Relaxed structures from a DFT study of Ti on Zr's site in free-standing monolayer 1T-ZrSe2

They can include metastable forms and reference structures, such as a clean host or a free molecule. Learned potentials proposed many of the starting structures, and made any amorphous part.

A slab (Se72TiZr35, charge +2), relaxed in r2SCAN+rVV10:
108
Lattice="22.7573 0 0 -11.3786 19.7084 0 0 0 19" pbc="T T F"
Se 17.049 1.132 7.734
Se 18.969 4.42 7.839
Se 7.611 17.375 7.814
Se 3.759 17.522 7.816
Se 9.472 1.107 7.947
Se 13.279 1.108 7.887
Se 21.096 1.143 7.874
Se 0.086 4.436 7.881
Se 3.855 4.396 7.932
Se 11.392 4.388 7.946
Se 15.184 4.392 7.904
Se 5.722 7.648 7.93
Se -1.901 7.698 7.886
Se 1.929 7.678 7.902
Se 17.056 7.697 7.928
Se 3.804 10.921 7.89
Se 7.612 10.888 7.931
Se -3.825 10.982 7.934
Se -0.02 10.964 7.885
Se 9.516 14.096 7.93
Se 1.867 14.232 7.856
Se 5.7 14.156 7.866
Se -1.94 14.256 7.918
Se -0.04 17.537 7.895
Se 1.97 1.144 7.969
Se 5.672 1.102 8.014
Se 7.607 4.384 7.972
Se 9.504 7.66 7.978
Se 13.283 7.678 7.969
Se 11.393 10.954 8.027
Se 15.138 11.003 8
Se -5.755 14.279 8.007
Se -3.859 17.542 7.977
Se 13.222 14.375 8.145
Se -7.73 17.527 8.135
Se 11.16 17.777 8.53
Zr 18.935 0.036 9.12
Zr -1.898 3.35 9.334
Zr 5.623 16.411 9.326
Zr 17.085 3.305 9.429
Zr -0.008 6.621 9.437
Zr 1.875 9.875 9.442
Zr 3.746 13.133 9.408
Zr 1.874 16.418 9.415
Zr 3.79 19.702 9.408
Zr 7.61 0.026 9.545
Zr 11.385 0.007 9.478
Ti 0.264 0.456 9.506
Zr 9.514 3.292 9.525
Zr 13.3 3.281 9.482
Zr 1.991 3.448 9.505
Zr -3.781 6.603 9.457
Zr 3.825 6.622 9.499
Zr 7.616 6.559 9.547
Zr 11.401 6.552 9.537
Zr 15.183 6.573 9.507
Zr 5.669 9.816 9.491
Zr -5.685 9.863 9.515
Zr -1.905 9.885 9.469
Zr 7.499 12.986 9.493
Zr -0.025 13.149 9.451
Zr -3.807 13.159 9.511
Zr 9.276 16.069 9.511
Zr -1.898 16.435 9.487
Zr 5.738 3.302 9.567
Zr 9.502 9.809 9.575
Zr 13.282 9.831 9.573
Zr 15.17 13.133 9.588
Zr -5.68 16.449 9.571
Zr 3.851 0.031 9.676
Zr 11.401 13.074 9.67
Zr -9.438 16.413 9.886
Se 9.813 18.553 10.484
Se 19.042 2.069 10.871
Se 5.836 18.635 10.855
Se 15.242 2.155 10.99
Se 0.008 2.278 11.042
Se 17.119 5.43 11.022
Se -1.881 5.466 10.992
Se -3.776 8.76 11.05
Se -0.003 8.784 11.024
Se -1.891 12.06 11.046
Se 1.885 12.062 11.008
Se 0.011 15.34 11.02
Se 3.788 15.339 10.961
Se 1.96 18.608 10.992
Se 7.622 2.203 11.114
Se 11.425 2.177 11.059
Se 3.803 2.292 11.127
Se 13.315 5.448 11.074
Se 1.884 5.54 11.073
Se 5.689 5.513 11.095
Se 9.507 5.465 11.105
Se 11.391 8.732 11.13
Se 15.206 8.734 11.097
Se 3.767 8.783 11.059
Se 7.558 8.755 11.095
Se 5.624 12.033 11.051
Se 9.409 12.008 11.122
Se -5.677 12.053 11.107
Se -3.784 15.344 11.091
Se 7.438 15.277 11.073
Se -1.858 18.617 11.068
Se -9.558 18.838 11.135
Se 13.296 12.012 11.177
Se 11.245 15.269 11.195
Se -5.652 18.634 11.165
Se -7.542 15.327 11.266

A slab (Se72TiZr35, charge +2), relaxed in r2SCAN+rVV10:
108
Lattice="22.7573 0 0 -11.3786 19.7084 0 0 0 19" pbc="T T F"
Se 17.035 1.178 7.749
Se 7.631 17.409 7.738
Se 21.041 1.096 7.78
Se 3.762 17.501 7.807
Se 1.92 1.095 7.905
Se 13.22 1.157 7.912
Se 0.088 4.427 7.875
Se 3.9 4.438 7.931
Se 15.035 4.5 7.896
Se 9.515 14.11 7.936
Se 1.878 14.203 7.908
Se 5.712 14.152 7.916
Se -0.037 17.524 7.906
Se 5.687 1.113 7.972
Se 9.456 1.139 7.978
Se 18.996 4.319 7.957
Se 7.637 4.425 8.027
Se -1.892 7.648 7.982
Se 1.912 7.663 7.983
Se 5.743 7.689 8.03
Se 17.04 7.666 8.043
Se -3.81 10.941 8.01
Se -0.01 10.927 7.975
Se 3.814 10.911 7.982
Se -5.717 14.236 8.015
Se -1.928 14.221 7.965
Se -7.603 17.535 7.981
Se -3.823 17.528 7.975
Se 11.378 4.437 8.057
Se 9.514 7.695 8.114
Se 13.262 7.693 8.111
Se 7.628 10.935 8.064
Se 11.383 10.957 8.121
Se 15.143 10.954 8.085
Se 13.244 14.236 8.055
Se 11.331 17.673 8.051
Zr 7.582 19.672 9.015
Zr 16.849 3.407 9.237
Zr 9.468 16.228 9.3
Ti 0.163 0.146 9.377
Zr -1.747 3.267 9.352
Zr 1.972 3.327 9.42
Zr 1.872 16.413 9.426
Zr 5.653 16.412 9.367
Zr 3.777 19.686 9.363
Zr 3.834 0.024 9.549
Zr 7.604 0.002 9.536
Zr -3.768 6.548 9.529
Zr 1.899 9.869 9.542
Zr -0.015 13.134 9.514
Zr 3.77 13.144 9.479
Zr -1.914 16.421 9.511
Zr -9.504 16.476 9.53
Zr -0.003 19.692 9.472
Zr 5.71 3.302 9.553
Zr 9.455 3.293 9.602
Zr 13.187 3.271 9.595
Zr 0.035 6.595 9.555
Zr 3.82 6.586 9.56
Zr 7.605 6.585 9.645
Zr -1.899 9.848 9.554
Zr 5.68 9.84 9.605
Zr -5.667 9.869 9.594
Zr -3.793 13.149 9.572
Zr 7.529 13.089 9.606
Zr -7.571 13.172 9.609
Zr -5.707 16.437 9.56
Zr 11.374 6.581 9.704
Zr 15.156 6.646 9.67
Zr 9.481 9.859 9.708
Zr 13.276 9.873 9.687
Zr 11.42 13.118 9.693
Se 5.77 18.653 10.801
Se 0.136 2.175 10.936
Se 15.293 2.167 10.956
Se -1.883 5.342 11.039
Se 17.099 5.324 11.044
Se 0.026 15.35 11.046
Se 3.813 15.374 10.99
Se 7.606 15.447 10.985
Se 1.95 18.618 10.986
Se -9.627 18.743 11.008
Se 9.407 19.238 11.028
Se 19.52 1.597 11.127
Se 11.399 2.137 11.131
Se 3.8 2.216 11.077
Se 7.589 2.176 11.135
Se 1.913 5.447 11.079
Se 5.675 5.469 11.148
Se -3.771 8.707 11.125
Se 0.004 8.74 11.117
Se 3.778 8.768 11.14
Se -1.885 12.042 11.109
Se 1.897 12.065 11.081
Se 5.648 12.091 11.137
Se -7.63 15.4 11.136
Se -3.791 15.351 11.11
Se 11.273 15.452 11.081
Se -5.71 18.637 11.118
Se -1.88 18.614 11.077
Se 13.3 5.435 11.192
Se 9.473 5.454 11.216
Se 7.558 8.77 11.218
Se 15.211 8.765 11.226
Se -5.679 12.061 11.159
Se 9.451 12.098 11.207
Se 13.292 12.091 11.236
Se 11.391 8.774 11.262

A slab (Se72TiZr35, charge +2), relaxed in r2SCAN+rVV10:
108
Lattice="22.7573 0 0 -11.3786 19.7084 0 0 0 19" pbc="T T F"
Se 1.88 7.619 7.835
Se 5.712 7.627 7.825
Se -0.023 10.946 7.808
Se 3.812 10.942 7.783
Se 7.63 10.953 7.828
Se 1.891 14.262 7.819
Se 5.721 14.276 7.846
Se 1.642 0.436 7.947
Se 9.464 1.085 7.938
Se 7.556 4.336 7.93
Se 11.38 4.364 7.941
Se -1.933 7.618 7.88
Se 17.069 7.643 7.941
Se 9.497 7.656 7.899
Se 13.285 7.669 7.934
Se -3.811 10.941 7.882
Se 11.399 10.999 7.927
Se 15.166 10.971 7.924
Se -1.914 14.249 7.877
Se 0.002 17.54 7.901
Se 3.814 17.574 7.9
Se 5.59 1.04 8.011
Se 13.294 1.1 7.959
Se 17.123 1.091 8.023
Se 0.038 4.267 8.037
Se 3.69 4.272 7.983
Se 18.992 4.328 8.014
Se 15.196 4.361 7.98
Se -5.687 14.249 7.956
Se 13.27 14.347 8.005
Se 9.523 14.383 7.99
Se -3.801 17.512 7.964
Se 11.816 18.056 7.95
Se -7.502 17.471 8.07
Se 7.702 17.54 8.051
Se 20.958 1.036 8.198
Zr 1.895 9.859 9.328
Zr 3.789 13.139 9.337
Zr -0.058 6.628 9.416
Zr 3.84 6.611 9.371
Zr -1.908 9.878 9.412
Zr 5.694 9.853 9.365
Zr 0.016 13.131 9.382
Zr 7.576 13.08 9.378
Zr 1.871 16.422 9.433
Zr 5.613 16.446 9.433
Zr 11.394 0.001 9.503
Zr 5.686 3.265 9.528
Zr 9.478 3.281 9.505
Zr 13.267 3.29 9.527
Zr 7.606 6.554 9.462
Zr 11.384 6.566 9.483
Zr 15.163 6.573 9.516
Zr 18.949 6.561 9.534
Zr -5.682 9.839 9.481
Zr 9.505 9.844 9.462
Zr 13.277 9.859 9.495
Zr -7.554 13.111 9.497
Zr -3.775 13.135 9.464
Zr 11.397 13.15 9.527
Zr -1.883 16.411 9.477
Zr -3.754 19.698 9.508
Zr 15.172 0.019 9.553
Zr 18.957 0.024 9.638
Zr 17.056 3.292 9.586
Zr 20.838 3.281 9.627
Zr -5.637 16.396 9.601
Zr -9.38 16.415 9.687
Zr -7.529 19.623 9.691
Zr 1.883 3.504 9.754
Zr 9.288 16.326 9.767
Ti 22.688 0.039 9.896
Se 3.792 8.773 10.932
Se 1.923 12.026 10.921
Se 5.678 12.036 10.937
Se 5.664 5.506 11.011
Se 9.466 5.483 11.048
Se -3.766 8.79 11.034
Se 0.036 8.777 10.961
Se 7.558 8.776 10.977
Se 11.366 8.771 11.044
Se -1.844 12.019 10.99
Se 9.446 12.049 11.013
Se 0.045 15.29 11.002
Se 3.798 15.285 10.977
Se 3.752 2.166 11.099
Se 7.574 2.185 11.078
Se 11.364 2.183 11.074
Se 15.153 2.186 11.119
Se -1.868 5.531 11.095
Se 13.26 5.487 11.076
Se 17.065 5.499 11.108
Se 1.91 5.615 11.115
Se 15.174 8.777 11.059
Se -5.67 12.042 11.05
Se 13.278 12.054 11.071
Se 7.474 15.245 11.129
Se -3.696 15.268 11.088
Se 11.384 15.372 11.104
Se -1.889 18.597 11.066
Se 1.885 18.576 11.056
Se 5.659 18.562 11.11
Se 0.045 2.152 11.176
Se 18.95 2.203 11.199
Se -7.525 15.294 11.164
Se -9.533 18.641 11.217
Se -5.632 18.575 11.17
Se 9.538 18.594 11.186

A slab (Se72TiZr35), relaxed in r2SCAN+rVV10:
108
Lattice="22.7573 0 0 -11.3786 19.7084 0 0 0 19" pbc="T T F"
Se 5.668 1.087 7.934
Se 9.476 1.09 7.939
Se 13.28 1.09 7.937
Se 17.088 1.086 7.929
Se 0.002 4.37 7.932
Se 3.776 4.365 7.933
Se 7.581 4.377 7.933
Se 11.378 4.378 7.934
Se 15.176 4.377 7.929
Se 18.983 4.366 7.928
Se -1.891 7.66 7.938
Se 1.893 7.66 7.94
Se 5.683 7.663 7.937
Se 9.48 7.666 7.935
Se 13.276 7.666 7.933
Se 17.074 7.664 7.933
Se 0 10.949 7.943
Se -3.791 10.952 7.941
Se 3.792 10.951 7.942
Se 7.586 10.957 7.938
Se 11.378 10.956 7.934
Se 15.171 10.959 7.937
Se -5.692 14.24 7.944
Se -1.898 14.236 7.946
Se 1.897 14.235 7.945
Se 5.692 14.241 7.942
Se 9.487 14.257 7.935
Se 13.27 14.258 7.935
Se -7.593 17.522 7.937
Se -3.799 17.518 7.945
Se -0.001 17.517 7.944
Se 3.799 17.518 7.942
Se 7.596 17.52 7.934
Se 1.813 1.045 7.972
Se 20.945 1.046 7.97
Se 11.379 17.616 7.974
Zr 3.76 0 9.501
Zr 7.574 0.002 9.504
Zr 11.379 0.001 9.504
Zr 15.184 0.002 9.5
Zr 18.997 0.001 9.495
Zr -1.878 3.253 9.499
Zr 1.875 3.255 9.5
Zr 5.675 3.278 9.49
Zr 9.477 3.284 9.498
Zr 13.278 3.283 9.495
Zr 17.079 3.281 9.483
Zr -3.786 6.557 9.494
Zr 0 6.556 9.507
Zr 3.786 6.557 9.499
Zr 7.582 6.567 9.497
Zr 11.379 6.57 9.496
Zr 15.175 6.568 9.494
Zr 1.896 9.849 9.506
Zr -5.688 9.853 9.499
Zr -1.897 9.85 9.505
Zr 5.689 9.853 9.503
Zr 9.483 9.858 9.498
Zr 13.274 9.859 9.497
Zr -7.59 13.148 9.503
Zr -3.795 13.142 9.508
Zr 0.001 13.138 9.509
Zr 3.797 13.14 9.507
Zr 7.593 13.148 9.5
Zr 11.378 13.153 9.493
Zr -9.496 16.448 9.503
Zr -5.7 16.432 9.51
Zr -1.9 16.426 9.511
Zr 1.899 16.426 9.508
Zr 5.697 16.431 9.508
Zr 9.493 16.453 9.506
Ti 11.382 19.698 9.486
Se 0 2.091 11.021
Se -9.572 18.666 11.023
Se 9.569 18.666 11.022
Se 3.784 2.185 11.064
Se 7.577 2.192 11.061
Se 11.38 2.193 11.062
Se 15.182 2.193 11.057
Se 18.972 2.185 11.059
Se -1.893 5.453 11.063
Se 1.891 5.452 11.065
Se 5.685 5.468 11.059
Se 9.481 5.474 11.061
Se 13.278 5.474 11.058
Se 17.072 5.467 11.054
Se -3.794 8.75 11.062
Se 0 8.751 11.068
Se 3.794 8.751 11.065
Se 7.587 8.758 11.063
Se 11.379 8.761 11.061
Se 15.171 8.757 11.06
Se -5.697 12.047 11.066
Se -1.899 12.042 11.07
Se 1.899 12.042 11.07
Se 5.698 12.048 11.066
Se 13.271 12.049 11.061
Se 9.486 12.051 11.061
Se -7.603 15.345 11.07
Se -3.799 15.332 11.072
Se 0.001 15.331 11.072
Se 3.8 15.333 11.07
Se 7.603 15.345 11.068
Se 11.38 15.338 11.066
Se -5.712 18.621 11.069
Se -1.903 18.62 11.068
Se 1.904 18.619 11.066
Se 5.712 18.623 11.065

A slab (Se72TiZr35, net moment 2 μB), relaxed in r2SCAN+rVV10:
108
Lattice="22.7573 0 0 -11.3786 19.7084 0 0 0 19" pbc="T T F"
Se 5.67 1.083 7.929
Se 9.476 1.087 7.932
Se 13.281 1.087 7.932
Se 17.088 1.082 7.93
Se -0.001 4.373 7.927
Se 3.772 4.37 7.929
Se 7.577 4.375 7.92
Se 11.378 4.376 7.921
Se 15.18 4.375 7.921
Se 18.985 4.369 7.93
Se -1.887 7.659 7.947
Se 1.888 7.659 7.947
Se 5.679 7.664 7.932
Se 9.479 7.666 7.921
Se 13.278 7.666 7.921
Se 17.078 7.664 7.932
Se -3.787 10.952 7.944
Se 3.788 10.952 7.944
Se 7.581 10.958 7.932
Se 11.378 10.958 7.92
Se 15.176 10.959 7.931
Se -5.69 14.244 7.946
Se 5.689 14.244 7.947
Se 9.481 14.257 7.929
Se 13.276 14.257 7.929
Se -7.591 17.521 7.927
Se -3.802 17.514 7.946
Se 0 17.512 7.944
Se 3.802 17.514 7.947
Se 7.591 17.522 7.927
Se 1.825 1.054 7.956
Se 20.933 1.053 7.957
Se 0 10.948 7.952
Se -1.897 14.234 7.952
Se 1.897 14.234 7.952
Se 11.378 17.601 7.957
Ti 0.001 0 9.5
Zr 3.73 0 9.5
Zr 7.561 0 9.5
Zr 11.379 0 9.5
Zr 15.196 0 9.501
Zr 19.026 0 9.501
Zr -1.865 3.231 9.503
Zr 1.865 3.231 9.5
Zr 5.662 3.269 9.478
Zr 9.474 3.28 9.484
Zr 13.282 3.279 9.484
Zr 17.094 3.271 9.478
Zr -3.78 6.548 9.5
Zr 0 6.54 9.522
Zr 3.78 6.548 9.5
Zr 7.577 6.565 9.484
Zr 11.379 6.569 9.479
Zr 15.179 6.566 9.484
Zr -1.897 9.845 9.516
Zr 1.896 9.845 9.516
Zr -5.689 9.854 9.499
Zr 5.689 9.854 9.5
Zr 9.482 9.863 9.483
Zr 13.275 9.864 9.483
Zr -3.801 13.144 9.516
Zr 0 13.139 9.52
Zr 3.801 13.143 9.516
Zr -7.597 13.16 9.5
Zr 7.599 13.16 9.5
Zr 11.378 13.17 9.478
Zr -5.716 16.44 9.522
Zr -1.905 16.428 9.516
Zr 1.904 16.429 9.516
Zr 5.714 16.439 9.523
Zr -9.513 16.477 9.501
Zr 9.512 16.478 9.501
Se 0 2.106 11.045
Se 9.481 5.474 11.047
Se 13.275 5.475 11.047
Se 11.378 8.76 11.047
Se -9.554 18.654 11.044
Se 9.554 18.655 11.044
Se 3.788 2.187 11.074
Se 7.577 2.196 11.053
Se 11.378 2.196 11.055
Se 15.18 2.196 11.054
Se 18.969 2.187 11.075
Se -1.898 5.453 11.072
Se 1.898 5.452 11.071
Se 5.69 5.465 11.053
Se 17.067 5.465 11.053
Se 3.798 8.75 11.068
Se -3.798 8.75 11.068
Se 0 8.751 11.079
Se 7.591 8.756 11.055
Se 15.166 8.756 11.055
Se -5.7 12.045 11.068
Se -1.9 12.042 11.078
Se 1.9 12.042 11.078
Se 5.7 12.044 11.068
Se 9.491 12.048 11.053
Se 13.266 12.048 11.053
Se -7.606 15.338 11.071
Se -3.801 15.333 11.079
Se 0 15.332 11.079
Se 3.8 15.333 11.08
Se 7.606 15.338 11.071
Se 11.378 15.334 11.074
Se -5.709 18.626 11.071
Se -1.902 18.622 11.068
Se 1.902 18.622 11.068
Se 5.708 18.626 11.072

A slab (Se72TiZr35, charge +1, net moment 1 μB), relaxed in r2SCAN+rVV10:
108
Lattice="22.7573 0 0 -11.3786 19.7084 0 0 0 19" pbc="T T F"
Se 5.666 1.091 7.924
Se 9.479 1.094 7.928
Se 13.286 1.095 7.939
Se 17.093 1.092 7.943
Se -0.001 4.371 7.941
Se 3.773 4.366 7.93
Se 7.582 4.378 7.925
Se 11.384 4.378 7.932
Se 15.181 4.377 7.94
Se 18.983 4.365 7.944
Se -1.892 7.656 7.944
Se 1.891 7.658 7.939
Se 5.682 7.663 7.929
Se 9.483 7.666 7.926
Se 13.281 7.664 7.931
Se 17.077 7.659 7.94
Se -3.79 10.947 7.931
Se 0.001 10.947 7.934
Se 3.792 10.952 7.933
Se 7.586 10.959 7.927
Se 11.381 10.957 7.923
Se 15.175 10.956 7.927
Se -5.692 14.242 7.925
Se -1.895 14.236 7.926
Se 1.901 14.238 7.932
Se 5.694 14.246 7.936
Se 9.487 14.262 7.927
Se 13.27 14.261 7.922
Se -7.597 17.529 7.923
Se -3.799 17.522 7.925
Se 0.005 17.522 7.93
Se 3.805 17.524 7.941
Se 7.596 17.53 7.938
Se 1.808 1.049 7.975
Se 20.946 1.05 7.982
Se 11.376 17.624 7.973
Ti 0.003 0.002 9.504
Zr 3.763 0.001 9.495
Zr 7.577 0.003 9.488
Zr 11.381 0.002 9.496
Zr 15.185 0.003 9.507
Zr 19 0.003 9.51
Zr -1.879 3.259 9.512
Zr 1.88 3.26 9.504
Zr 5.678 3.28 9.484
Zr 9.479 3.286 9.491
Zr 13.279 3.285 9.502
Zr 17.08 3.281 9.505
Zr -3.786 6.562 9.51
Zr 0.002 6.56 9.515
Zr 3.789 6.562 9.497
Zr 7.583 6.569 9.489
Zr 11.38 6.572 9.493
Zr 15.176 6.57 9.502
Zr -5.688 9.856 9.497
Zr -1.895 9.853 9.502
Zr 1.898 9.852 9.5
Zr 5.691 9.857 9.493
Zr 9.483 9.86 9.487
Zr 13.276 9.861 9.49
Zr -3.794 13.143 9.49
Zr 0.002 13.141 9.495
Zr 3.798 13.143 9.498
Zr -7.59 13.151 9.487
Zr 7.593 13.151 9.493
Zr 11.379 13.154 9.482
Zr -5.7 16.432 9.493
Zr -1.899 16.427 9.489
Zr 1.901 16.427 9.499
Zr 5.701 16.433 9.511
Zr -9.498 16.453 9.492
Zr 9.498 16.455 9.501
Se 0.004 2.09 11.033
Se -9.565 18.663 11.023
Se 9.574 18.664 11.031
Se 3.789 2.185 11.063
Se 7.579 2.19 11.053
Se 11.376 2.192 11.061
Se 15.178 2.191 11.07
Se 18.976 2.186 11.078
Se -1.889 5.456 11.077
Se 1.896 5.455 11.071
Se 5.689 5.47 11.055
Se 9.48 5.476 11.056
Se 13.274 5.478 11.065
Se 17.071 5.472 11.071
Se -3.793 8.759 11.067
Se 0.002 8.759 11.069
Se 3.796 8.755 11.061
Se 7.589 8.761 11.054
Se 11.379 8.765 11.055
Se 15.171 8.766 11.061
Se -1.899 12.049 11.059
Se 1.898 12.047 11.062
Se 5.697 12.049 11.059
Se -5.695 12.054 11.055
Se 9.489 12.052 11.053
Se 13.273 12.055 11.051
Se -7.599 15.346 11.055
Se -3.798 15.335 11.053
Se -0.002 15.333 11.058
Se 3.798 15.333 11.066
Se 7.604 15.343 11.067
Se 11.383 15.339 11.06
Se -5.709 18.62 11.056
Se -1.905 18.618 11.055
Se 1.9 18.617 11.065
Se 5.712 18.62 11.074

A slab (Se72TiZr35, charge +1, net moment 1 μB), relaxed in r2SCAN+rVV10:
108
Lattice="22.7573 0 0 -11.3786 19.7084 0 0 0 19" pbc="T T F"
Se 5.664 1.089 7.923
Se 9.478 1.093 7.926
Se 13.285 1.093 7.935
Se 17.091 1.09 7.939
Se -0.002 4.369 7.941
Se 3.771 4.365 7.931
Se 7.58 4.377 7.925
Se 11.382 4.377 7.931
Se 15.18 4.376 7.938
Se 18.982 4.364 7.943
Se -1.893 7.654 7.944
Se 1.889 7.656 7.94
Se 5.681 7.661 7.93
Se 9.482 7.665 7.926
Se 13.28 7.663 7.932
Se 17.076 7.658 7.939
Se -3.792 10.945 7.932
Se -0.001 10.944 7.934
Se 3.79 10.949 7.933
Se 7.585 10.957 7.928
Se 11.38 10.955 7.924
Se 15.172 10.954 7.928
Se -5.694 14.239 7.924
Se -1.897 14.233 7.925
Se 1.899 14.235 7.931
Se 5.693 14.243 7.935
Se 9.486 14.26 7.928
Se 13.269 14.259 7.923
Se -7.6 17.527 7.924
Se -3.801 17.52 7.923
Se 0.003 17.52 7.927
Se 3.803 17.522 7.937
Se 7.596 17.527 7.936
Se 1.806 1.048 7.975
Se 20.946 1.048 7.982
Se 11.376 17.622 7.974
Zr 3.76 0.001 9.494
Zr 7.575 0.001 9.487
Zr 11.379 0.001 9.493
Zr 15.183 0.001 9.504
Zr 18.996 0.001 9.507
Zr -1.88 3.256 9.511
Zr 1.878 3.257 9.506
Zr 5.677 3.279 9.484
Zr 9.478 3.284 9.49
Zr 13.278 3.284 9.5
Zr 17.079 3.279 9.502
Zr -3.787 6.559 9.509
Zr 0 6.558 9.515
Zr 3.787 6.559 9.498
Zr 7.582 6.568 9.489
Zr 11.378 6.57 9.493
Zr 15.174 6.568 9.502
Zr -5.689 9.854 9.498
Zr -1.897 9.851 9.503
Zr 1.896 9.85 9.501
Zr 5.689 9.854 9.494
Zr 9.482 9.858 9.489
Zr 13.274 9.859 9.491
Zr -7.591 13.148 9.488
Zr -3.796 13.142 9.49
Zr 0 13.139 9.494
Zr 3.796 13.141 9.498
Zr 7.592 13.148 9.494
Zr 11.378 13.152 9.483
Zr -5.701 16.431 9.491
Zr -1.9 16.426 9.487
Zr 1.899 16.426 9.496
Zr 5.699 16.431 9.508
Zr -9.499 16.45 9.494
Zr 9.496 16.452 9.502
Ti -11.378 19.706 9.505
Se 0.002 2.088 11.034
Se -9.566 18.662 11.025
Se 9.57 18.662 11.031
Se 3.788 2.183 11.063
Se 7.577 2.188 11.052
Se 11.375 2.189 11.059
Se 15.176 2.189 11.067
Se 18.974 2.183 11.076
Se -1.891 5.454 11.077
Se 1.894 5.453 11.071
Se 5.687 5.467 11.056
Se 9.479 5.473 11.056
Se 13.273 5.475 11.064
Se 17.07 5.469 11.07
Se -3.794 8.757 11.067
Se 0 8.757 11.07
Se 3.795 8.754 11.062
Se 7.587 8.759 11.055
Se 11.377 8.763 11.056
Se 15.169 8.763 11.062
Se -1.9 12.048 11.059
Se 1.896 12.046 11.062
Se 5.696 12.048 11.059
Se -5.696 12.052 11.055
Se 9.487 12.05 11.054
Se 13.272 12.053 11.053
Se -7.6 15.345 11.056
Se -3.799 15.334 11.052
Se -0.003 15.332 11.056
Se 3.796 15.332 11.064
Se 7.602 15.342 11.066
Se 11.381 15.337 11.061
Se -5.71 18.618 11.055
Se -1.905 18.616 11.052
Se 1.899 18.616 11.061
Se 5.71 18.619 11.071

A slab (Se72TiZr35, charge +2), relaxed in HSE06:
108
Lattice="22.7534 0 0 -11.3767 19.705 0 0 0 19" pbc="T T F"
Se 17.042 1.135 7.765
Se 7.6 17.382 7.821
Se 3.756 17.53 7.836
Se 13.279 1.113 7.925
Se 21.09 1.151 7.894
Se 0.084 4.433 7.899
Se 15.177 4.385 7.94
Se 18.959 4.415 7.862
Se -1.902 7.688 7.888
Se 1.931 7.671 7.912
Se 17.047 7.685 7.936
Se 3.807 10.917 7.895
Se 7.608 10.877 7.941
Se -3.825 10.974 7.918
Se -0.017 10.96 7.876
Se 9.502 14.081 7.913
Se 1.87 14.236 7.857
Se 5.695 14.157 7.871
Se -1.935 14.26 7.904
Se -0.033 17.545 7.909
Se 5.677 1.111 8.026
Se 9.478 1.115 7.977
Se 1.962 1.156 7.974
Se 3.856 4.396 7.952
Se 7.611 4.384 8.008
Se 11.39 4.384 7.989
Se 5.725 7.641 7.953
Se 9.501 7.649 8.009
Se 13.275 7.663 7.991
Se 11.385 10.938 8.026
Se 15.131 10.989 7.986
Se -5.751 14.278 7.98
Se -3.85 17.55 7.972
Se 13.22 14.371 8.12
Se -7.726 17.531 8.119
Se 11.135 17.794 8.521
Zr 18.926 0.042 9.139
Zr 5.618 16.408 9.336
Zr -1.9 3.352 9.356
Zr -0.01 6.622 9.444
Zr 1.873 9.873 9.437
Zr -0.026 13.147 9.436
Zr 3.744 13.13 9.406
Zr 1.872 16.415 9.425
Zr 3.786 19.701 9.442
Zr 11.382 0.008 9.508
Ti 0.271 0.467 9.506
Zr 13.297 3.281 9.526
Zr 17.08 3.31 9.462
Zr 1.992 3.458 9.522
Zr -3.781 6.603 9.464
Zr 3.824 6.624 9.513
Zr 15.179 6.573 9.528
Zr 5.665 9.812 9.504
Zr -5.683 9.86 9.502
Zr -1.905 9.885 9.453
Zr 7.492 12.975 9.49
Zr -3.806 13.157 9.483
Zr 9.267 16.05 9.485
Zr -5.675 16.447 9.545
Zr -1.897 16.432 9.481
Zr 7.61 0.028 9.555
Zr 5.737 3.302 9.591
Zr 9.512 3.293 9.567
Zr 7.615 6.557 9.581
Zr 11.399 6.55 9.572
Zr 9.499 9.806 9.589
Zr 13.28 9.828 9.572
Zr 11.401 13.068 9.644
Zr 15.169 13.127 9.554
Zr 3.855 0.03 9.669
Zr -9.428 16.404 9.855
Se 9.84 18.529 10.47
Se 19.039 2.068 10.889
Se 5.84 18.628 10.869
Se 15.241 2.153 11.024
Se 17.119 5.439 11.041
Se -1.881 5.473 11
Se -3.777 8.769 11.04
Se -0.007 8.79 11.016
Se -1.897 12.061 11.024
Se 1.879 12.061 10.998
Se 0.004 15.331 11.014
Se 3.788 15.332 10.964
Se 1.957 18.596 11.014
Se 7.614 2.194 11.136
Se 11.421 2.172 11.095
Se 0.013 2.271 11.051
Se 3.799 2.283 11.134
Se 1.88 5.542 11.084
Se 5.681 5.512 11.116
Se 9.504 5.467 11.14
Se 13.316 5.454 11.105
Se 11.393 8.742 11.143
Se 15.207 8.746 11.097
Se 3.759 8.786 11.065
Se 7.555 8.762 11.112
Se 5.622 12.034 11.053
Se 9.414 12.015 11.113
Se -5.679 12.059 11.08
Se -3.791 15.336 11.069
Se 7.448 15.271 11.063
Se -1.865 18.603 11.077
Se -9.557 18.83 11.114
Se 13.298 12.02 11.155
Se -7.543 15.323 11.235
Se 11.246 15.268 11.159
Se -5.657 18.619 11.155
